Relaxed surfaces of Sb3Al (P3m1)

Miller indices refer to the conventional cell with roughly a = 4.2 Å, c = 7.9 Å. A slab's termination, or an adsorbate's site, needn't be the most stable one. Unless it was free, the lattice is the bulk crystal's, which may come from another functional.

A (0001) slab (2 Al and 6 Sb atoms), relaxed in r2SCAN+rVV10 with the first 4 atoms held:
8
Lattice="4.3532 0 0 -2.1766 3.77 0 0 0 26.7445" pbc="T T F"
Sb 0 2.513 10.736
Sb 2.177 1.257 12.191
Sb 0 0 14.553
Al 0 2.513 15.451
Sb 0 0 7.275
Al 0 2.513 7.986
Sb 0 2.513 18.162
Sb 2.177 1.257 19.599
